Relaxed structures from a DFT study of acetone adsorbed on TiN(111), with a full layer of NH in the places of the next N

They can include metastable forms and reference structures, such as a clean host or a free molecule. Learned potentials proposed many of the starting structures, and made any amorphous part.

A slab (C3H18N48O13Ti48), relaxed in r2SCAN+rVV10 with the first 48 atoms held:
130
Lattice="10.3475 0 0 -5.1737 8.9612 0 0 0 31" pbc="T T F"
O 1.725 0 5
O 6.898 0 5
O -0.862 1.494 5
O 4.311 1.494 5
O 1.725 2.987 5
O 6.898 2.987 5
O -0.862 4.481 5
O 4.311 4.481 5
O -3.449 5.974 5
O 1.725 5.974 5
O -0.862 7.468 5
O 4.311 7.468 5
Ti 3.449 0 5.95
Ti 8.623 0 5.95
Ti 0.862 1.494 5.95
Ti 6.036 1.494 5.95
Ti -1.725 2.987 5.95
Ti 3.449 2.987 5.95
Ti 0.862 4.481 5.95
Ti 6.036 4.481 5.95
Ti -1.725 5.974 5.95
Ti 3.449 5.974 5.95
Ti -4.311 7.468 5.95
Ti 0.862 7.468 5.95
N 0 0 7.17
N 5.174 0 7.17
N 2.587 1.494 7.17
N 7.761 1.494 7.17
N 0 2.987 7.17
N 5.174 2.987 7.17
N -2.587 4.481 7.17
N 2.587 4.481 7.17
N 0 5.974 7.17
N 5.174 5.974 7.17
N -2.587 7.468 7.17
N 2.587 7.468 7.17
Ti 1.725 0 8.389
Ti 6.898 0 8.389
Ti -0.862 1.494 8.389
Ti 4.311 1.494 8.389
Ti 1.725 2.987 8.389
Ti 6.898 2.987 8.389
Ti -0.862 4.481 8.389
Ti 4.311 4.481 8.389
Ti -3.449 5.974 8.389
Ti 1.725 5.974 8.389
Ti -0.862 7.468 8.389
Ti 4.311 7.468 8.389
N 3.448 0 9.609
N 8.624 0 9.612
N 0.861 1.493 9.613
N 6.037 1.494 9.609
N -1.724 2.987 9.611
N 3.449 2.987 9.61
N 0.862 4.48 9.611
N 6.036 4.481 9.61
N -1.725 5.975 9.61
N 3.45 5.975 9.611
N -4.313 7.468 9.613
N 0.863 7.468 9.609
Ti 5.171 0.001 10.826
Ti 10.344 0.001 10.845
Ti 2.59 1.494 10.834
Ti 7.763 1.496 10.836
Ti 0 2.988 10.841
Ti 5.174 2.988 10.829
Ti -2.588 4.485 10.834
Ti 2.586 4.479 10.835
Ti 0 5.975 10.829
Ti 5.174 5.975 10.839
Ti -2.584 7.47 10.834
Ti 2.589 7.466 10.837
N 6.901 0 12.044
N 4.309 1.493 12.048
N 6.899 2.989 12.047
N 1.725 5.974 12.048
N -0.864 7.469 12.048
N 1.728 0 12.052
N 9.483 1.493 12.063
N 1.726 2.988 12.052
N -0.864 4.481 12.052
N 4.31 4.481 12.051
N -3.448 5.974 12.051
N 4.309 7.469 12.061
Ti 3.449 0.003 13.292
Ti 8.627 0.005 13.31
Ti 0.87 1.506 13.284
Ti 6.028 1.493 13.263
Ti -1.722 2.982 13.297
Ti 3.45 2.997 13.283
Ti 0.867 4.496 13.279
Ti 6.039 4.473 13.279
Ti -1.724 5.971 13.283
Ti 3.452 5.987 13.296
Ti -4.304 7.463 13.283
Ti 0.855 7.476 13.265
N 0.008 0.001 14.355
N 5.176 0.001 14.351
N 2.586 1.496 14.36
N 7.751 1.492 14.355
N 0.004 2.993 14.357
N 5.175 2.985 14.352
N 2.586 4.486 14.359
N 7.759 4.478 14.36
N 0.001 5.978 14.352
N 5.177 5.971 14.357
N -2.588 7.467 14.36
N 2.578 7.471 14.354
H 2.614 1.491 15.374
H 7.569 1.473 15.352
H 5.178 2.937 15.366
H 0.035 3.065 15.368
H 2.581 4.472 15.374
H 7.751 4.471 15.374
H 5.202 5.883 15.367
H 0.001 6.006 15.367
H -2.559 7.451 15.374
H 2.417 7.474 15.355
H -5.041 8.949 15.36
H 0.066 8.955 15.365
H 9.484 1.425 16.527
H 4.403 7.522 16.647
O 7.051 0.039 17.306
C 9.083 1.252 17.534
C 3.079 8.957 17.476
C 3.819 7.649 17.567
H 3.118 6.821 17.65
H 8.457 2.104 17.797
H -0.421 1.164 18.22
H 4.521 7.645 18.403

A slab (C3H18N48O13Ti48), relaxed in r2SCAN+rVV10 with the first 48 atoms held:
130
Lattice="10.3475 0 0 -5.1737 8.9612 0 0 0 31" pbc="T T F"
O 1.725 0 5
O 6.898 0 5
O -0.862 1.494 5
O 4.311 1.494 5
O 1.725 2.987 5
O 6.898 2.987 5
O -0.862 4.481 5
O 4.311 4.481 5
O -3.449 5.974 5
O 1.725 5.974 5
O -0.862 7.468 5
O 4.311 7.468 5
Ti 3.449 0 5.95
Ti 8.623 0 5.95
Ti 0.862 1.494 5.95
Ti 6.036 1.494 5.95
Ti -1.725 2.987 5.95
Ti 3.449 2.987 5.95
Ti 0.862 4.481 5.95
Ti 6.036 4.481 5.95
Ti -1.725 5.974 5.95
Ti 3.449 5.974 5.95
Ti -4.311 7.468 5.95
Ti 0.862 7.468 5.95
N 0 0 7.17
N 5.174 0 7.17
N 2.587 1.494 7.17
N 7.761 1.494 7.17
N 0 2.987 7.17
N 5.174 2.987 7.17
N -2.587 4.481 7.17
N 2.587 4.481 7.17
N 0 5.974 7.17
N 5.174 5.974 7.17
N -2.587 7.468 7.17
N 2.587 7.468 7.17
Ti 1.725 0 8.389
Ti 6.898 0 8.389
Ti -0.862 1.494 8.389
Ti 4.311 1.494 8.389
Ti 1.725 2.987 8.389
Ti 6.898 2.987 8.389
Ti -0.862 4.481 8.389
Ti 4.311 4.481 8.389
Ti -3.449 5.974 8.389
Ti 1.725 5.974 8.389
Ti -0.862 7.468 8.389
Ti 4.311 7.468 8.389
N 3.45 0.001 9.609
N 8.623 0.001 9.611
N 0.862 1.494 9.612
N 6.037 1.495 9.611
N -1.724 2.987 9.612
N 3.449 2.988 9.611
N 0.862 4.48 9.612
N 6.036 4.481 9.61
N -1.724 5.973 9.61
N 3.448 5.974 9.611
N -4.312 7.468 9.609
N 0.863 7.468 9.61
Ti 5.173 0.002 10.83
Ti 2.591 1.494 10.834
Ti 7.763 1.495 10.839
Ti 0 2.988 10.842
Ti 5.174 2.99 10.836
Ti -2.586 4.479 10.835
Ti 2.587 4.48 10.838
Ti 0.002 5.974 10.835
Ti 5.174 5.977 10.832
Ti -2.589 7.473 10.827
Ti 2.584 7.469 10.835
Ti 5.173 8.959 10.835
N 6.896 5.976 12.044
N -0.862 7.471 12.043
N 6.898 0 12.05
N 4.311 1.494 12.052
N 9.483 1.496 12.055
N 1.725 2.99 12.054
N 6.9 2.988 12.056
N -0.861 4.478 12.056
N 4.312 4.481 12.052
N 1.724 5.974 12.054
N 4.313 7.468 12.051
N -3.448 8.96 12.05
Ti 8.632 0.006 13.284
Ti 0.866 1.495 13.272
Ti 6.033 1.495 13.28
Ti -1.73 2.996 13.309
Ti 3.445 2.988 13.289
Ti 0.862 4.495 13.303
Ti 6.032 4.481 13.282
Ti -1.722 5.978 13.259
Ti 3.456 5.981 13.28
Ti -4.302 7.469 13.288
Ti 0.871 7.475 13.282
Ti -1.723 8.958 13.285
N 0 5.983 14.348
N 0.003 0.002 14.355
N 2.585 1.494 14.355
N 7.76 1.492 14.362
N 0.001 2.988 14.358
N 5.17 2.987 14.355
N -2.591 4.488 14.352
N 2.589 4.482 14.36
N 5.178 5.974 14.358
N -2.582 7.462 14.355
N 2.591 7.472 14.355
N 0 8.959 14.358
H 2.594 1.447 15.369
H 7.696 1.416 15.372
H 0.062 2.903 15.365
H 5.174 2.978 15.369
H 2.622 4.497 15.373
H -2.627 4.625 15.356
H 5.189 5.971 15.373
H -0.124 6.068 15.351
H -2.544 7.391 15.367
H 2.582 7.462 15.37
H -5.158 8.933 15.369
H -0.024 8.931 15.372
H -1.622 2.934 16.641
H 1.036 3.822 17.044
H 1.085 5.584 17.341
O -1.443 5.761 17.258
C -0.872 4.714 17.49
C -1.627 3.419 17.625
C 0.625 4.643 17.638
H 7.685 3.612 17.899
H -1.156 2.737 18.334
H 0.868 4.429 18.684

A slab (C3H18N48O13Ti48), relaxed in r2SCAN+rVV10 with the first 48 atoms held:
130
Lattice="10.3475 0 0 -5.1737 8.9612 0 0 0 31" pbc="T T F"
O 1.725 0 5
O 6.898 0 5
O -0.862 1.494 5
O 4.311 1.494 5
O 1.725 2.987 5
O 6.898 2.987 5
O -0.862 4.481 5
O 4.311 4.481 5
O -3.449 5.974 5
O 1.725 5.974 5
O -0.862 7.468 5
O 4.311 7.468 5
Ti 3.449 0 5.95
Ti 8.623 0 5.95
Ti 0.862 1.494 5.95
Ti 6.036 1.494 5.95
Ti -1.725 2.987 5.95
Ti 3.449 2.987 5.95
Ti 0.862 4.481 5.95
Ti 6.036 4.481 5.95
Ti -1.725 5.974 5.95
Ti 3.449 5.974 5.95
Ti -4.311 7.468 5.95
Ti 0.862 7.468 5.95
N 0 0 7.17
N 5.174 0 7.17
N 2.587 1.494 7.17
N 7.761 1.494 7.17
N 0 2.987 7.17
N 5.174 2.987 7.17
N -2.587 4.481 7.17
N 2.587 4.481 7.17
N 0 5.974 7.17
N 5.174 5.974 7.17
N -2.587 7.468 7.17
N 2.587 7.468 7.17
Ti 1.725 0 8.389
Ti 6.898 0 8.389
Ti -0.862 1.494 8.389
Ti 4.311 1.494 8.389
Ti 1.725 2.987 8.389
Ti 6.898 2.987 8.389
Ti -0.862 4.481 8.389
Ti 4.311 4.481 8.389
Ti -3.449 5.974 8.389
Ti 1.725 5.974 8.389
Ti -0.862 7.468 8.389
Ti 4.311 7.468 8.389
N 3.449 0.001 9.611
N 8.623 0 9.612
N 0.862 1.493 9.613
N 6.036 1.493 9.61
N -1.724 2.986 9.609
N 3.449 2.987 9.611
N 0.863 4.48 9.61
N 6.035 4.482 9.609
N -1.725 5.975 9.609
N 3.449 5.975 9.612
N -4.312 7.469 9.612
N 0.863 7.468 9.61
Ti 5.177 0.002 10.834
Ti 2.588 1.494 10.839
Ti 7.76 1.497 10.834
Ti -0.001 2.989 10.835
Ti 5.175 2.988 10.83
Ti -2.585 4.479 10.827
Ti 2.585 4.48 10.836
Ti -0.001 5.975 10.83
Ti 5.171 5.976 10.837
Ti -2.585 7.471 10.834
Ti 2.587 7.468 10.839
Ti -5.172 8.959 10.844
N 6.9 2.986 12.049
N -0.862 4.48 12.049
N 4.31 4.482 12.049
N -3.45 5.976 12.043
N -0.863 7.469 12.048
N 6.897 0.002 12.051
N -0.864 1.497 12.052
N 4.312 1.493 12.052
N 1.725 2.989 12.052
N 1.726 5.973 12.052
N 4.312 7.466 12.062
N -3.449 8.96 12.059
Ti 8.616 0.005 13.284
Ti 0.869 1.507 13.283
Ti 6.032 1.492 13.284
Ti -1.723 2.99 13.291
Ti 3.458 2.997 13.281
Ti 0.87 4.488 13.284
Ti 6.045 4.479 13.265
Ti -1.724 5.969 13.268
Ti 3.46 5.983 13.301
Ti -4.311 7.474 13.303
Ti 0.854 7.468 13.276
Ti -1.731 8.96 13.293
N -0.002 0.008 14.351
N 2.589 1.499 14.355
N 7.759 1.493 14.36
N 0.002 2.988 14.36
N 5.176 2.989 14.353
N -2.589 4.484 14.353
N 2.59 4.482 14.36
N -0.002 5.975 14.352
N 5.181 5.969 14.356
N -2.586 7.462 14.355
N 2.581 7.47 14.358
N -0.002 8.959 14.358
H -0.055 0.097 15.357
H 2.634 1.521 15.368
H 7.733 1.508 15.374
H -0.016 3.012 15.374
H 5.197 3.004 15.367
H 2.584 4.469 15.374
H 7.719 4.535 15.366
H 5.29 5.834 15.356
H -0.045 5.957 15.366
H -2.55 7.317 15.358
H 2.472 7.455 15.366
H -0.006 8.947 15.373
H 4.31 7.513 16.504
H 1.37 0.37 16.899
O -3.599 6.25 17.266
C -4.175 7.3 17.467
C 4.669 7.367 17.531
H -2.362 8.451 17.473
C -3.43 8.599 17.621
H 4.266 6.422 17.892
H 4.311 8.201 18.136
H 1.558 0.051 18.617

A slab (C3H18N48O13Ti48), relaxed in r2SCAN+rVV10 with the first 48 atoms held:
130
Lattice="10.3475 0 0 -5.1737 8.9612 0 0 0 31" pbc="T T F"
O 1.725 0 5
O 6.898 0 5
O -0.862 1.494 5
O 4.311 1.494 5
O 1.725 2.987 5
O 6.898 2.987 5
O -0.862 4.481 5
O 4.311 4.481 5
O -3.449 5.974 5
O 1.725 5.974 5
O -0.862 7.468 5
O 4.311 7.468 5
Ti 3.449 0 5.95
Ti 8.623 0 5.95
Ti 0.862 1.494 5.95
Ti 6.036 1.494 5.95
Ti -1.725 2.987 5.95
Ti 3.449 2.987 5.95
Ti 0.862 4.481 5.95
Ti 6.036 4.481 5.95
Ti -1.725 5.974 5.95
Ti 3.449 5.974 5.95
Ti -4.311 7.468 5.95
Ti 0.862 7.468 5.95
N 0 0 7.17
N 5.174 0 7.17
N 2.587 1.494 7.17
N 7.761 1.494 7.17
N 0 2.987 7.17
N 5.174 2.987 7.17
N -2.587 4.481 7.17
N 2.587 4.481 7.17
N 0 5.974 7.17
N 5.174 5.974 7.17
N -2.587 7.468 7.17
N 2.587 7.468 7.17
Ti 1.725 0 8.389
Ti 6.898 0 8.389
Ti -0.862 1.494 8.389
Ti 4.311 1.494 8.389
Ti 1.725 2.987 8.389
Ti 6.898 2.987 8.389
Ti -0.862 4.481 8.389
Ti 4.311 4.481 8.389
Ti -3.449 5.974 8.389
Ti 1.725 5.974 8.389
Ti -0.862 7.468 8.389
Ti 4.311 7.468 8.389
N 3.449 0 9.611
N 8.623 0 9.609
N 0.863 1.494 9.61
N 6.035 1.494 9.609
N -1.724 2.988 9.61
N 3.448 2.988 9.611
N 0.863 4.482 9.611
N 6.036 4.481 9.61
N -1.724 5.975 9.612
N 3.449 5.974 9.611
N -4.311 7.467 9.611
N 0.862 7.468 9.612
Ti 0 0.001 10.831
Ti 5.174 0.004 10.836
Ti 2.585 1.495 10.835
Ti 7.758 1.49 10.828
Ti 0.002 2.989 10.834
Ti 5.174 2.987 10.832
Ti -2.586 4.484 10.836
Ti 2.587 4.483 10.838
Ti 0 5.975 10.841
Ti 5.175 5.973 10.836
Ti -2.585 7.468 10.839
Ti 2.591 7.47 10.835
N 1.724 0.001 12.05
N -0.861 1.492 12.043
N 6.896 2.987 12.045
N 6.9 0.003 12.05
N 4.313 1.494 12.052
N 1.724 2.988 12.054
N -0.861 4.485 12.054
N 4.312 4.481 12.052
N -3.447 5.975 12.056
N 1.725 5.972 12.054
N -0.864 7.467 12.056
N 4.311 7.469 12.052
Ti 3.458 0.002 13.284
Ti 8.624 0.01 13.284
Ti 0.869 1.495 13.284
Ti 6.046 1.501 13.288
Ti -1.722 2.992 13.26
Ti 3.456 2.987 13.281
Ti 0.863 4.474 13.299
Ti 6.034 4.488 13.284
Ti -1.73 5.974 13.309
Ti 3.446 5.98 13.288
Ti -4.315 7.474 13.279
Ti 0.866 7.474 13.273
N 0 2.981 14.348
N 0.001 0.004 14.358
N 5.177 0.001 14.355
N 2.591 1.491 14.356
N 7.766 1.5 14.355
N 5.178 2.989 14.358
N 2.588 4.481 14.359
N 7.757 4.476 14.353
N 0.002 5.975 14.356
N 5.17 5.977 14.355
N -2.588 7.472 14.361
N 2.585 7.469 14.356
H 5.187 0.011 15.369
H 10.324 0.013 15.372
H 2.58 1.484 15.37
H 7.802 1.552 15.368
H -0.122 2.896 15.352
H 5.189 2.975 15.373
H 7.736 4.329 15.357
H 2.615 4.453 15.372
H 0.069 6.027 15.365
H 5.174 5.967 15.37
H -2.661 7.533 15.371
H 2.596 7.496 15.37
H -1.604 6.114 16.65
H 1.058 5.303 17.121
O -1.386 3.283 17.264
H 1.14 3.527 17.309
C -0.837 4.34 17.498
C -1.618 5.62 17.63
C 0.658 4.439 17.656
H -2.654 5.407 17.886
H -1.169 6.305 18.352
H 0.887 4.589 18.716

A slab (C3H18N48O13Ti48), relaxed in rev-vdW-DF2 with the first 48 atoms held:
130
Lattice="10.362 0 0 -5.181 8.9737 0 0 0 31.0434" pbc="T T F"
O 1.727 0 5.007
O 6.908 0 5.007
O -0.863 1.496 5.007
O 4.317 1.496 5.007
O 1.727 2.991 5.007
O 6.908 2.991 5.007
O -0.863 4.487 5.007
O 4.317 4.487 5.007
O -3.454 5.982 5.007
O 1.727 5.982 5.007
O -0.863 7.479 5.007
O 4.317 7.479 5.007
Ti 3.454 0 5.958
Ti 8.635 0 5.958
Ti 0.863 1.496 5.958
Ti 6.045 1.496 5.958
Ti -1.727 2.991 5.958
Ti 3.454 2.991 5.958
Ti 0.863 4.487 5.958
Ti 6.045 4.487 5.958
Ti -1.727 5.982 5.958
Ti 3.454 5.982 5.958
Ti -4.317 7.479 5.958
Ti 0.863 7.479 5.958
N 0 0 7.18
N 5.181 0 7.18
N 2.591 1.496 7.18
N 7.772 1.496 7.18
N 0 2.991 7.18
N 5.181 2.991 7.18
N -2.591 4.487 7.18
N 2.591 4.487 7.18
N 0 5.982 7.18
N 5.181 5.982 7.18
N -2.591 7.479 7.18
N 2.591 7.479 7.18
Ti 1.727 0 8.401
Ti 6.908 0 8.401
Ti -0.863 1.496 8.401
Ti 4.317 1.496 8.401
Ti 1.727 2.991 8.401
Ti 6.908 2.991 8.401
Ti -0.863 4.487 8.401
Ti 4.317 4.487 8.401
Ti -3.454 5.982 8.401
Ti 1.727 5.982 8.401
Ti -0.863 7.479 8.401
Ti 4.317 7.479 8.401
N 3.453 0.001 9.624
N 8.636 0.001 9.623
N 0.864 1.496 9.625
N 6.044 1.496 9.622
N -1.726 2.992 9.623
N 3.454 2.992 9.624
N 0.864 4.487 9.624
N 6.045 4.487 9.624
N -1.727 5.983 9.624
N 3.455 5.983 9.624
N -4.317 7.478 9.624
N 0.864 7.479 9.622
Ti 5.18 0.002 10.846
Ti 7.772 1.499 10.848
Ti 5.182 2.991 10.849
Ti 0.001 5.986 10.848
Ti 2.591 7.477 10.848
Ti 0.001 0.002 10.854
Ti 2.591 1.497 10.853
Ti 0.001 2.993 10.854
Ti -2.589 4.49 10.851
Ti 2.592 4.488 10.853
Ti 5.181 5.983 10.852
Ti -2.589 7.48 10.851
N 1.729 0.001 12.069
N 6.907 0.001 12.059
N -0.863 1.498 12.069
N 4.318 1.496 12.067
N 1.728 2.992 12.069
N 6.909 2.992 12.067
N -0.864 4.487 12.068
N 4.316 4.489 12.069
N -3.453 5.982 12.067
N 1.728 5.984 12.068
N -0.863 7.479 12.067
N 4.317 7.477 12.068
Ti 3.458 0.002 13.302
Ti 8.636 0.004 13.291
Ti 0.869 1.502 13.306
Ti 6.043 1.497 13.293
Ti 3.455 3 13.3
Ti 8.632 2.985 13.309
Ti 0.865 4.494 13.295
Ti 6.045 4.486 13.296
Ti -1.725 5.979 13.3
Ti 3.453 5.996 13.314
Ti -4.31 7.478 13.297
Ti 0.863 7.482 13.292
N 0 0 14.37
N 5.184 0.001 14.382
N 2.591 1.497 14.386
N 7.768 1.493 14.378
N 0.001 2.993 14.383
N 5.18 2.992 14.38
N 2.59 4.49 14.384
N 7.771 4.486 14.384
N -0.001 5.983 14.38
N 5.183 5.984 14.382
N -2.591 7.478 14.385
N 2.589 7.484 14.38
H 7.708 1.41 15.399
H 2.627 1.494 15.41
H -0.012 3.036 15.404
H 5.193 2.963 15.404
H 2.578 4.486 15.408
H 7.76 4.471 15.408
H 5.19 5.945 15.404
H 0.011 5.999 15.404
H -2.561 7.462 15.408
H 2.522 7.564 15.4
H 5.185 8.935 15.389
H 0.045 8.967 15.405
H 0.254 1.391 17.045
O 7.862 0.039 17.301
H 5.587 7.724 17.258
H 4.019 6.859 17.448
C 9.047 0.028 17.602
H -1.203 2.175 17.739
C -0.536 1.307 17.811
C 4.624 7.706 17.793
H -0.029 1.296 18.789
H 4.856 7.577 18.863

A slab (C3H18N48O13Ti48), relaxed in vdW-DF2 with the first 48 atoms held:
130
Lattice="10.6041 0 0 -5.3021 9.1834 0 0 0 31.7688" pbc="T T F"
O 1.768 0 5.124
O 7.069 0 5.124
O -0.883 1.531 5.124
O 4.418 1.531 5.124
O 1.768 3.061 5.124
O 7.069 3.061 5.124
O -0.883 4.592 5.124
O 4.418 4.592 5.124
O -3.535 6.122 5.124
O 1.768 6.122 5.124
O -0.883 7.653 5.124
O 4.418 7.653 5.124
Ti 3.534 0 6.098
Ti 8.837 0 6.098
Ti 0.883 1.531 6.098
Ti 6.186 1.531 6.098
Ti -1.768 3.061 6.098
Ti 3.534 3.061 6.098
Ti 0.883 4.592 6.098
Ti 6.186 4.592 6.098
Ti -1.768 6.122 6.098
Ti 3.534 6.122 6.098
Ti -4.418 7.653 6.098
Ti 0.883 7.653 6.098
N 0 0 7.348
N 5.302 0 7.348
N 2.651 1.531 7.348
N 7.953 1.531 7.348
N 0 3.061 7.348
N 5.302 3.061 7.348
N -2.651 4.592 7.348
N 2.651 4.592 7.348
N 0 6.122 7.348
N 5.302 6.122 7.348
N -2.651 7.653 7.348
N 2.651 7.653 7.348
Ti 1.768 0 8.597
Ti 7.069 0 8.597
Ti -0.883 1.531 8.597
Ti 4.418 1.531 8.597
Ti 1.768 3.061 8.597
Ti 7.069 3.061 8.597
Ti -0.883 4.592 8.597
Ti 4.418 4.592 8.597
Ti -3.535 6.122 8.597
Ti 1.768 6.122 8.597
Ti -0.883 7.653 8.597
Ti 4.418 7.653 8.597
N 3.534 0.001 9.848
N 8.838 0.001 9.847
N 0.884 1.532 9.848
N 6.186 1.531 9.846
N -1.767 3.062 9.847
N 3.535 3.062 9.848
N 0.884 4.592 9.848
N 6.186 4.592 9.848
N -1.767 6.123 9.848
N 3.535 6.122 9.847
N -4.418 7.653 9.848
N 0.884 7.654 9.846
Ti 0.002 0.002 11.104
Ti 5.302 0.002 11.099
Ti 2.652 1.532 11.104
Ti 7.954 1.535 11.101
Ti 0 3.063 11.106
Ti 5.304 3.06 11.101
Ti -2.649 4.595 11.105
Ti 2.653 4.593 11.106
Ti 0.001 6.127 11.101
Ti 5.302 6.123 11.105
Ti -2.649 7.654 11.104
Ti 2.652 7.651 11.101
N 1.77 0.001 12.346
N 7.068 0.001 12.339
N -0.884 1.533 12.346
N 4.419 1.531 12.346
N 1.768 3.062 12.347
N 7.07 3.062 12.346
N -0.884 4.592 12.347
N 4.418 4.593 12.348
N -3.533 6.122 12.346
N 1.769 6.124 12.347
N -0.883 7.654 12.346
N 4.418 7.651 12.345
Ti 3.539 0.003 13.617
Ti 8.838 0.005 13.603
Ti 0.89 1.537 13.617
Ti 6.186 1.534 13.612
Ti 3.536 3.07 13.615
Ti 8.835 3.056 13.626
Ti 0.885 4.599 13.61
Ti 6.186 4.593 13.611
Ti -1.765 6.12 13.616
Ti 3.534 6.136 13.629
Ti -4.411 7.653 13.61
Ti 0.885 7.657 13.611
N 0.001 0.001 14.681
N 5.306 0.001 14.695
N 2.651 1.532 14.699
N 7.951 1.528 14.691
N 0.001 3.062 14.695
N 5.302 3.062 14.694
N -2.651 4.591 14.697
N 2.65 4.594 14.697
N 0 6.123 14.694
N 5.304 6.125 14.697
N -2.651 7.653 14.698
N 2.65 7.658 14.694
H 2.677 1.531 15.718
H 7.912 1.458 15.709
H 5.312 3.042 15.714
H -0.003 3.09 15.714
H 2.642 4.593 15.717
H 7.944 4.582 15.717
H 0.009 6.134 15.714
H 5.31 6.101 15.716
H -2.632 7.642 15.717
H 2.612 7.726 15.711
H 0.035 9.18 15.715
H 5.306 9.161 15.696
H 0.385 1.46 17.488
H 5.817 8.002 17.645
O 8.208 0.081 17.692
H 4.279 7.128 17.902
C 9.394 0.094 17.997
H -1.11 2.25 18.056
C -0.446 1.399 18.199
C 4.878 7.985 18.207
H -0.01 1.431 19.202
H 5.141 7.888 19.265
